Relaxed structures: amorphous Zn66In24Al10 oxide

A learned potential made each cell by melting and quenching, and DFT then relaxed it at 0 K.

A cell of the glass, with its volume free (Al5In11O55Zn31), relaxed in r2SCAN+rVV10:
102
Lattice="10.8299 0 0 0 10.8299 0 0 0 10.8299" pbc="T T T"
O 0.303 0.019 0.098
O 4.459 2.196 0.176
O 9.168 2.453 0.188
O 1.114 2.951 0.234
Zn 8.736 6.681 0.182
O 8.433 8.562 0.334
O 2.092 5.728 0.531
O 0.321 7.885 0.702
O 5.299 10.06 0.738
Al 6.261 5.953 0.837
Zn 9.968 9.539 0.829
O 6.306 4.193 0.919
Zn 10.72 1.624 1.1
O 4.671 6.623 1.082
Zn 3.644 0.277 1.236
Zn 8 3.218 1.489
Zn 6.995 0 1.577
Zn 1.753 4.224 1.64
O 2.776 9.347 1.678
O 7.545 6.456 1.884
In 4.732 8.476 1.977
In 5.01 2.915 2.237
Zn 0.368 6.779 2.307
O 8.936 10.288 2.337
O 6.884 1.788 2.416
Zn 8.075 8.389 2.475
O 0.265 4.915 2.692
O 3.032 3.504 2.911
O 4.084 1.03 2.952
O 0.205 2.043 2.976
O 6.399 9.138 3.07
O 8.662 3.855 3.323
O 9.466 7.417 3.482
Zn 2.319 8.955 3.487
Al 10.421 3.626 3.648
Zn 8.272 5.781 3.559
In 2.109 1.722 3.698
O 3.986 7.723 3.829
O 1.19 7.521 4.012
O 5.609 3.812 4.108
Zn 9.573 10.628 4.059
In 7.407 2.345 4.449
O 2.287 10.573 4.499
Zn 5.801 7.99 4.614
In 4.462 0.269 4.911
Zn 3.715 3.917 4.888
Al 10.505 7.763 4.867
O 7.156 6.655 4.988
O 9.114 1.261 5.081
Zn 2.793 6.895 5.142
O 0.094 3.56 5.332
O 3.188 2.026 5.498
O 10.39 9.454 5.486
O 6.3 0.935 5.72
O 2.441 5.141 5.762
O 5.111 9.347 5.802
In 6.19 5.051 5.921
O 7.586 3.441 6.208
O 10.18 6.717 6.226
Zn 1.439 10.02 6.178
O 2.422 8.386 6.536
In 10.195 2.071 6.639
Zn 0.357 5.023 6.671
Zn 8.332 7.087 6.683
O 4.771 3.831 6.813
Zn 6.581 10.104 6.824
O 4.68 6.563 7.068
O 1.321 0.87 7.22
Al 2.88 1.808 7.247
Zn 5.957 2.304 7.179
Zn 4.192 8.445 7.37
O 7.985 8.881 7.539
Zn 9.73 9.682 7.458
In 3.229 4.965 7.749
O 7.388 5.748 7.653
O 4.397 1.078 7.79
O 10.12 3.65 8.021
Zn 8.25 4.091 8.003
Zn 1.431 7.669 8.014
O 9.545 0.729 8.18
O 1.315 5.809 8.314
O 2.467 3.071 8.366
O 5.473 9.377 8.51
Zn 5.81 6.284 8.611
O 0.448 9.195 8.63
O 6.917 2.836 8.872
Zn 0.528 0.363 9.01
Zn 8.294 1.514 9.517
In 4.985 0.284 9.646
O 4.392 5.157 9.603
In 7.16 8.919 9.622
O 3.004 7.76 9.654
Zn 10.466 3.629 9.945
Zn 5.539 3.53 10.006
Zn 2.652 2.309 10.143
O 2.869 0.218 10.174
O 7.123 0.164 10.153
Zn 0.645 6.21 10.195
O 6.745 6.813 10.18
O 9.772 5.394 10.275
Al 3.504 6.349 10.611
In 1.802 9.195 10.628

A cell of the glass, with its volume free (Al5In11O55Zn31), relaxed in r2SCAN+rVV10:
102
Lattice="10.7444 0 0 0 10.7444 0 0 0 10.7444" pbc="T T T"
Zn 3.819 4.172 0
Al 7.409 0.108 0.063
O 3.038 8.893 0.08
O 2.305 0.864 0.22
In 0.967 2.647 0.162
In 9.115 5.614 0.15
O 2.97 5.94 0.202
Zn 1.152 10.028 0.519
Al 6.796 3.009 0.623
O 0.154 4.589 0.616
O 5.763 6.569 0.648
In 4.121 10.53 0.692
Zn 7.228 7.837 0.894
O 7.493 1.506 1.206
O 7.88 4.249 1.16
O 5.212 3.608 1.322
O 7.31 9.646 1.354
O 2.34 3.77 1.941
O 8.599 6.782 1.871
Zn 10.208 7.836 1.902
O 10.65 1.967 1.978
Zn 2.465 5.811 2.073
O 0.402 9.582 2.189
Zn 5.544 5.475 2.252
O 4.806 0.786 2.381
Zn 0.446 3.848 2.525
Zn 8.73 1.874 2.683
O 0.982 6.817 2.736
In 3.872 2.687 2.8
O 3.463 9.022 2.822
Zn 6.523 10.36 2.91
Zn 8.261 4.836 3.009
Zn 1.712 8.458 3.409
In 0.547 0.508 3.517
O 3.884 5.907 3.452
Zn 3.581 10.668 3.717
O 6.694 5.75 3.837
O 2.346 1.514 3.887
O 10.043 4.456 3.867
Zn 4.492 7.724 3.879
O 6.211 8.647 3.942
O 7.797 3.104 3.977
Zn 10.671 6.191 4.338
O 9.54 1.05 4.403
Zn 7.643 7.465 4.435
O 9.504 7.752 4.472
O 6.746 0.477 4.637
O 4.642 3.235 4.692
Zn 6.314 2.32 4.898
O 1.266 9.59 4.997
Zn 2.9 5.281 5.094
Zn 9.303 3.084 5.287
O 4.073 0.248 5.524
Zn 5.588 9.711 5.539
O 1.372 6.422 5.582
In 6.021 5.123 5.698
O 4.174 8.301 5.835
Zn 10.484 8.64 5.855
In 8.292 0.125 5.959
In 3.123 2.019 5.973
O 2.281 3.844 6.296
Zn 2.732 9.713 6.301
O 7.22 6.781 6.469
O 4.218 5.664 6.584
O 9.71 4.306 6.799
O 6.635 3.528 6.894
O 8.915 1.766 7.011
O 9.622 9.805 7.113
Zn 8.839 6.017 7.244
Al 4.052 7.283 7.246
O 6.634 9.96 7.171
Al 1.076 6.547 7.293
O 1.38 1.525 7.367
Zn 0.665 3.46 7.515
O 10.27 7.322 7.529
O 4.492 1.963 7.812
O 2.404 7.583 7.81
Zn 6.807 8.203 7.93
Zn 3.121 4.478 8.067
O 3.353 10.298 8.104
Zn 5.244 0.092 8.239
In 10.335 0.693 8.316
Al 5.641 3.157 8.331
In 8.517 3.28 8.357
O 1.281 5.227 8.416
O 5.075 7.467 8.663
Zn 2.746 1.326 8.863
O 8.148 5.237 9.043
Zn 2.286 9.028 9.046
O 4.904 4.585 9.052
In 9.573 8.65 9.179
O 10.347 2.593 9.268
O 0.581 9.855 9.412
Zn 6.319 5.986 9.47
O 6.809 2.724 9.596
O 2.595 3.162 9.619
O 7.712 7.787 9.614
O 8.739 10.616 9.698
O 5.727 0.061 10.139
Zn 1.17 5.943 10.252
Zn 4.195 7.391 10.547
O 10.505 7.293 10.59

A cell of the glass, with its volume free (Al4In12O55Zn31), relaxed in r2SCAN+rVV10:
102
Lattice="10.7649 0 0 0 10.7649 0 0 0 10.7649" pbc="T T T"
O 1.532 4.266 0.095
O 7.202 9.515 0.165
Zn 5.043 5.005 0.334
Al 2.669 10.126 0.343
O 0.725 7.132 0.407
Zn 4.555 2.093 0.497
O 3.985 8.985 0.653
In 10.439 5.277 0.823
Zn 7.531 5.967 0.779
In 10.479 0.488 0.99
Zn 7.912 2.978 0.963
O 8.559 1.161 1.269
O 5.925 1.156 1.391
O 3.574 5.768 1.374
O 6.281 7.287 1.4
O 6.461 4.263 1.462
O 1.461 10.107 1.563
Zn 7.974 8.468 1.827
Zn 5.239 10.156 1.825
Zn 2.469 4.133 1.865
O 8.996 6.6 1.93
Zn 4.434 7.397 1.89
Zn 0.471 8.347 1.917
O 9.261 3.921 2.014
O 0.782 1.989 2.07
O 9.666 9.497 2.114
O 3.685 2.749 2.291
O 0.991 5.003 2.732
Zn 7.555 0.613 2.874
O 6.732 9.516 3.034
In 2.328 1.118 3.095
Zn 10.688 3.273 3.185
In 5.484 3.389 3.228
Zn 8.409 5.274 3.285
O 3.84 10.452 3.251
O 1.357 7.759 3.535
O 4.437 7.779 3.811
Zn 10.046 10.09 3.917
O 6.166 1.581 4.006
Al 0.84 6.169 4.044
Zn 2.707 9.004 4.099
Al 6.12 8.356 4.228
O 8.943 1.006 4.426
O 0.955 0.161 4.493
O 7.343 4.034 4.5
O 7.002 6.846 4.495
O 9.969 5.754 4.571
O 4.384 4.463 4.693
Zn 3.767 6.305 4.825
In 4.843 0.344 5.128
O 3.138 1.713 5.142
O 0.496 3.223 5.11
O 9.528 8.743 5.145
Zn 8.744 7.087 5.346
O 1.921 5.819 5.445
In 7.544 2.114 5.537
Zn 10.5 1.454 5.612
In 2.57 3.639 5.642
O 5.955 9.342 5.673
Zn 9.705 4.369 5.924
In 6.399 5.34 5.933
O 3.228 9.629 5.909
Zn 2.03 0.335 6.224
O 4.687 6.533 6.598
O 6.121 1.201 6.724
Zn 4.534 8.443 6.737
O 9.187 2.698 6.84
O 8.4 5.715 6.767
In 9.804 9.169 7.072
O 0.179 0.109 7.206
Zn 1.431 6.159 7.364
O 5.78 4.086 7.45
O 2.353 4.225 7.677
Zn 6.484 10.339 7.766
O 10.697 7.381 7.897
O 2.37 1.146 8.08
O 8.067 9.375 8.061
In 4.229 5.225 8.264
Zn 6.038 2.546 8.482
Zn 9.006 6.185 8.523
O 4.894 9.232 8.465
Zn 3.919 0.212 8.804
Al 0.892 0.213 8.851
In 9.466 2.862 8.918
O 2.57 6.728 8.868
O 5.633 0.881 9.29
In 2.216 2.843 9.48
Zn 3.815 8.072 9.536
Zn 0.714 8.153 9.542
O 2.095 9.638 9.468
O 9.834 4.765 9.577
O 0.298 1.721 9.692
O 5.138 6.446 9.724
O 7.658 2.53 9.783
O 10.406 9.944 9.841
O 4.256 3.57 9.888
Zn 8.72 9.01 9.864
O 8.139 7.063 9.96
Zn 6.311 7.945 10.182
Zn 7.084 0.656 10.612
O 3.046 1.019 10.688
Zn 2.321 6.059 10.691

A cell of the glass, with its volume free (Al5In11O55Zn31), relaxed in r2SCAN+rVV10:
102
Lattice="10.8899 0 0 0 10.8899 0 0 0 10.8899" pbc="T T T"
Zn 9.708 3.012 0.243
Zn 4.375 4.408 0.157
O 10.553 8.347 0.359
Zn 6.699 2.681 0.64
Zn 1.294 7.352 0.651
O 8.491 1.631 0.829
O 3.95 2.548 0.755
O 1.205 5.423 0.863
O 7.78 6.797 0.922
O 8.066 9.687 0.905
Zn 2.173 2.04 1.433
Zn 5.827 6.963 1.376
O 4.974 8.983 1.464
Zn 9.935 9.453 1.744
O 9.586 4.212 1.842
O 4.707 5.431 1.776
O 2.275 0.252 2.19
Al 0.41 4.545 2.161
O 2.322 7.705 2.272
Zn 6.717 9.396 2.29
O 6.893 3.384 2.363
Zn 8.626 1.114 2.676
O 1.146 3.044 2.756
Zn 8.308 6.77 2.824
In 3.401 9.513 2.815
Zn 3.368 6.198 2.979
Al 8.417 3.817 3.113
O 10.138 10.783 3.12
In 5.024 3.626 3.184
O 6.645 7.685 3.262
O 9.664 8.116 3.365
O 0.438 5.628 3.534
O 7.269 10.78 3.649
Zn 1.092 0.302 3.731
In 0.773 7.66 3.776
O 3.304 4.502 3.94
O 8.926 2.443 4.076
O 4.959 1.785 4.221
O 8.269 5.237 4.158
O 1.804 9.389 4.381
O 4.805 9.739 4.387
Al 5.763 0.291 4.578
In 8.982 9.732 4.597
In 1.768 3.381 4.75
O 3.98 7.107 4.688
O 5.884 4.257 5.039
Zn 10.155 5.56 5.057
In 5.896 7.971 5.213
O 1.124 1.414 5.358
Al 7.362 4.99 5.827
Zn 4.326 5.397 5.803
In 9.882 2.02 5.879
O 0.054 3.969 5.888
O 0.867 7.09 5.853
O 7.886 8.597 5.913
Zn 5.768 2.537 5.982
In 2.739 8.261 5.992
O 9.319 0.035 6.271
O 6.063 0.523 6.357
O 2.821 4.07 6.55
O 6.223 6.228 6.524
O 8.94 5.721 6.571
O 7.787 3.433 6.812
Zn 1.597 5.584 6.89
Zn 1.836 0.713 7.006
O 2.868 9.973 7.114
Zn 7.312 10.077 7.21
O 3.282 6.665 7.279
Zn 8.724 7.46 7.266
O 5.629 8.825 7.275
Zn 4.686 10.485 7.553
O 5.103 3.06 7.726
In 9.777 4.272 7.869
O 10.247 2.236 7.959
Zn 9.96 10.308 8.046
Al 3.449 3.424 8.057
Zn 6.031 7.189 8.261
O 10.038 8.356 8.335
O 2.7 1.904 8.506
O 0.545 5.388 8.601
O 0.794 10.813 8.646
In 6.91 3.097 8.72
Zn 0.546 7.307 8.864
O 7.824 6.883 8.996
O 8.173 10.13 8.963
Zn 2.266 9.686 9.073
Zn 0.776 1.758 9.206
Zn 3.517 6.559 9.167
O 3.24 4.583 9.423
O 4.067 10.458 9.519
O 8.742 3.966 9.678
O 2.148 7.87 9.791
O 6.277 1.488 9.988
O 5.126 7.193 10.045
Zn 4.237 1.387 10.122
Zn 1.393 4.439 10.136
In 8.685 8.299 10.253
O 6.19 4.248 10.351
Zn 7.687 5.479 10.439
Zn 7.752 0.285 10.513
Zn 4.716 8.994 10.474
O 0.745 2.708 10.846

A cell of the glass, with its volume free (Al5In11O55Zn31), relaxed in r2SCAN+rVV10:
102
Lattice="10.805 0 0 0 10.805 0 0 0 10.805" pbc="T T T"
O 7.834 9.676 0.044
Zn 7.395 6.373 0.085
O 1.109 5.833 0.167
Al 0.548 4.168 0.416
O 10.038 1.045 0.684
O 1.643 2.837 0.687
O 7.436 2.156 0.826
Zn 1.224 0.98 0.892
O 4.544 4.306 0.907
Zn 10.013 6.328 0.938
O 3.925 6.865 0.864
Zn 6.957 0.334 1.14
In 4.829 8.735 1.143
O 6.602 7.551 1.394
O 7.102 4.899 1.492
Zn 0.645 8.991 1.476
O 10.064 4.432 1.605
O 5.145 10.699 1.642
Zn 3.22 3.26 1.667
Zn 2.282 6.278 1.716
Zn 8.104 8.645 1.874
O 9.854 7.851 2.106
In 5.342 5.889 2.329
O 0.827 10.724 2.479
Zn 9.793 0.703 2.618
In 7.769 3.297 2.649
O 1.723 7.884 2.641
O 8.155 10.395 2.728
O 1.988 4.676 2.831
O 3.299 1.997 3.112
O 4.679 7.917 3.229
Zn 4.829 0.884 3.3
O 6.574 1.783 3.525
O 9.494 2.387 3.521
In 0.045 4.012 3.558
Zn 0.021 7.432 3.748
Zn 1.763 0.948 3.846
O 4.891 4.809 4.034
Al 7.311 0.282 4.105
In 2.949 8.455 4.29
In 3.089 3.81 4.492
O 7.748 4.173 4.575
O 10.305 5.738 4.641
O 5.826 10.349 4.736
O 1.215 2.672 4.775
Zn 5.844 8.347 4.781
O 7.603 7.64 4.98
O 2.664 10.441 4.962
Zn 8.336 5.867 5.116
O 1.094 7.948 5.314
Zn 5.95 3.763 5.381
O 8.341 0.5 5.459
Zn 8.54 2.557 5.554
O 4.177 2.561 5.838
O 4.215 7.997 5.966
O 0.207 0.487 6.068
O 2.415 5.044 6.087
Zn 0.811 6.144 6.142
Zn 1.137 9.636 6.242
Zn 3.305 0.832 6.358
Al 0.635 2.17 6.398
Zn 6.143 0.472 6.507
O 6.776 2.382 6.531
Zn 3.827 6.214 6.568
O 10 3.11 6.793
Zn 8.03 7.898 6.83
O 5.322 5.005 7.035
O 8.048 5.786 7.24
In 9.301 10.774 7.201
O 2.046 2.091 7.485
O 9.525 8.739 7.577
O 4.537 10.789 7.563
In 3.961 3.424 7.719
Al 6.439 6.005 7.987
O 0.181 6.117 7.982
O 6.358 7.819 7.998
In 4.05 8.736 8.006
O 1.997 9.397 7.956
O 7.403 0.099 8.179
In 9.469 4.602 8.295
Zn 6.981 2.026 8.386
O 3.453 6.79 8.541
O 10.526 0.388 8.859
Zn 1.777 5.869 9.004
Zn 10.209 7.675 9.023
Zn 6.761 9.355 9.243
Al 1.181 10.237 9.224
O 5.146 2.3 9.255
O 7.988 3.386 9.302
O 2.856 4.22 9.258
Zn 1.656 2.519 9.366
Zn 4.262 0.538 9.538
O 10.699 3.538 9.705
O 6.095 5.531 9.653
O 4.85 9.465 9.91
O 9.097 6.406 10.039
O 2.286 0.551 10.067
Zn 4.119 5.676 10.119
O 0.361 9.049 10.345
Zn 9.495 10.375 10.316
Zn 9.167 2.42 10.513
In 6.219 3.595 10.67
